Relaxed structures: Al0.9375Ga0.0625N/In0.1875Al0.625Ga0.1875N on GaN(0001)

Each layer is strained to the substrate's lattice, and an alloy is one quasirandom cell.

A superlattice of the two layers (Al37Ga6In5N48), relaxed in r2SCAN:
96
Lattice="6.364 0 0 -3.182 5.5114 0 0 0 30.2792" pbc="T T T"
N 4.754 0.892 0.604
N 3.18 3.668 0.586
N 1.597 0.895 0.683
N -0.006 3.667 0.842
Al -0.015 1.801 1.225
Al 3.185 1.83 1.2
Al 1.606 4.589 1.244
Al -1.616 4.581 1.26
N -0.008 1.809 3.117
N 3.183 1.834 3.102
N -1.613 4.585 3.141
N 1.606 4.59 3.131
Al 1.587 0.912 3.677
Al 4.77 0.911 3.686
Al -0.003 3.66 3.65
Al 3.178 3.662 3.702
N 1.589 0.916 5.567
N 4.769 0.915 5.572
N -0.001 3.664 5.551
N 3.178 3.663 5.587
Al -0.002 1.834 6.128
Al 3.179 1.825 6.134
Al -1.586 4.588 6.119
Al 1.581 4.587 6.123
N -0.001 1.835 8.028
N 3.18 1.79 8.021
N -1.553 4.611 8.01
N 1.551 4.611 8.013
Al 1.586 0.915 8.595
Al 4.775 0.916 8.593
Al -0.002 3.669 8.596
Ga 3.182 3.674 8.587
N 1.587 0.918 10.494
N 4.777 0.919 10.489
N -0.001 3.672 10.494
N 3.183 3.677 10.533
Al 3.183 1.837 11.045
Al -0.001 1.839 11.067
Al -1.59 4.593 11.062
Al 1.589 4.595 11.054
N 3.185 1.847 12.924
N 1.596 4.595 12.939
N -0.001 1.843 12.977
N -1.594 4.593 12.952
Al 1.617 0.92 13.493
Al 4.749 0.914 13.5
Al 0.007 3.701 13.512
Al 3.177 3.67 13.512
N 1.733 0.903 15.365
N 4.642 0.858 15.378
N 3.143 3.65 15.425
N 0.043 3.811 15.399
In -0.001 1.826 16.046
Al 3.193 1.836 16.047
Ga -1.602 4.613 16.008
Al 1.606 4.622 16.024
N 1.721 4.688 17.936
N 3.226 1.864 18.003
N -1.723 4.645 17.953
N -0.033 1.724 18.158
Al 3.178 3.697 18.601
Ga 1.606 0.915 18.667
Al 4.767 0.911 18.672
In 0.005 3.729 18.665
N 3.184 3.686 20.535
N 1.595 0.904 20.636
N 4.763 0.909 20.61
N -0.013 3.683 20.785
Al 3.168 1.857 21.145
Al 0.011 1.832 21.208
Al -1.613 4.594 21.231
Al 1.607 4.578 21.196
N 3.058 1.893 23.017
N 0.12 1.899 23.114
N 1.586 4.473 23.061
N -1.574 4.614 23.143
Al 1.615 0.932 23.703
Al 0.018 3.689 23.693
In 4.745 0.921 23.756
Ga 3.174 3.664 23.76
N 1.751 0.906 25.602
N 0.057 3.815 25.619
N 3.15 3.646 25.749
N 4.651 0.86 25.868
Ga -1.582 4.615 26.281
In 0.045 1.85 26.357
Al 3.178 1.838 26.388
Al 1.604 4.598 26.358
N -1.723 4.633 28.249
N 3.204 1.857 28.329
N 1.711 4.651 28.263
N -0.029 1.713 28.47
Al 3.175 3.682 28.925
Ga 1.603 0.901 28.993
Al 4.759 0.893 28.953
In -0.007 3.713 29.001

A superlattice of the two layers (Al39Ga5In4N48), relaxed in r2SCAN:
96
Lattice="6.364 0 0 -3.182 5.5114 0 0 0 30.2792" pbc="T T T"
N -0.009 1.81 0.607
N 3.182 1.834 0.591
N -1.613 4.586 0.628
N 1.605 4.591 0.618
Al -0.003 3.661 1.145
Al 1.586 0.913 1.173
Al 4.77 0.912 1.181
Al 3.177 3.663 1.193
N 1.588 0.916 3.07
N 4.768 0.914 3.075
N -0.003 3.663 3.054
N 3.177 3.663 3.086
Al -0.003 1.833 3.638
Al 3.178 1.826 3.643
Al -1.588 4.587 3.627
Al 1.581 4.586 3.631
N -0.003 1.833 5.545
N 3.178 1.79 5.536
N -1.557 4.608 5.525
N 1.55 4.608 5.527
Al 1.586 0.912 6.115
Al 4.771 0.913 6.115
Al -0.004 3.669 6.115
Ga 3.179 3.671 6.115
N 1.586 0.914 8.019
N 4.772 0.914 8.018
N -0.004 3.671 8.018
N 3.179 3.673 8.075
Al -0.003 1.835 8.589
Al 3.179 1.827 8.589
Al -1.588 4.592 8.599
Al 1.581 4.592 8.596
N -0.003 1.838 10.492
N 3.179 1.831 10.48
N -1.589 4.592 10.499
N 1.583 4.592 10.493
Al 3.177 3.667 11.044
Al 1.593 0.922 11.054
Al 4.765 0.919 11.05
Al 0 3.673 11.071
N 1.598 0.927 12.947
N 4.761 0.922 12.941
N 3.175 3.665 12.937
N 0.001 3.675 12.982
Al -0.006 1.815 13.505
Al 3.184 1.84 13.537
Al -1.615 4.603 13.496
Al 1.61 4.607 13.518
N -0.041 1.707 15.385
N -1.727 4.631 15.37
N 1.712 4.67 15.411
N 3.218 1.859 15.467
Al 3.181 3.693 16.048
Ga 1.576 0.911 16.056
Al 4.783 0.914 16.067
In -0.01 3.677 16.063
N 1.583 0.914 18.039
N 4.782 0.924 18.016
N 3.191 3.69 17.972
N -0.011 3.68 18.192
Al 0.015 1.839 18.649
Al 3.17 1.858 18.556
Al -1.609 4.601 18.649
Al 1.61 4.585 18.607
N 3.059 1.89 20.439
N 1.584 4.479 20.481
N 0.123 1.903 20.554
N -1.569 4.619 20.571
Al 1.618 0.935 21.142
Al 0.021 3.695 21.132
In 4.746 0.923 21.193
Ga 3.174 3.666 21.184
N 1.751 0.909 23.047
N 0.058 3.818 23.064
N 3.151 3.649 23.187
N 4.653 0.863 23.311
Ga -1.582 4.618 23.728
Al 3.179 1.842 23.837
In 0.045 1.853 23.811
Al 1.606 4.6 23.806
N -1.722 4.635 25.706
N 1.711 4.653 25.719
N 3.205 1.86 25.787
N -0.029 1.717 25.929
Al 4.76 0.896 26.417
Al 3.176 3.685 26.388
Ga 1.603 0.903 26.457
In -0.006 3.716 26.469
N 3.179 3.67 28.338
N 1.596 0.896 28.436
N 4.754 0.894 28.358
N -0.006 3.669 28.595
Al -0.014 1.803 28.986
Al 3.184 1.832 28.958
Al -1.615 4.583 29.018
Al 1.606 4.591 29.003
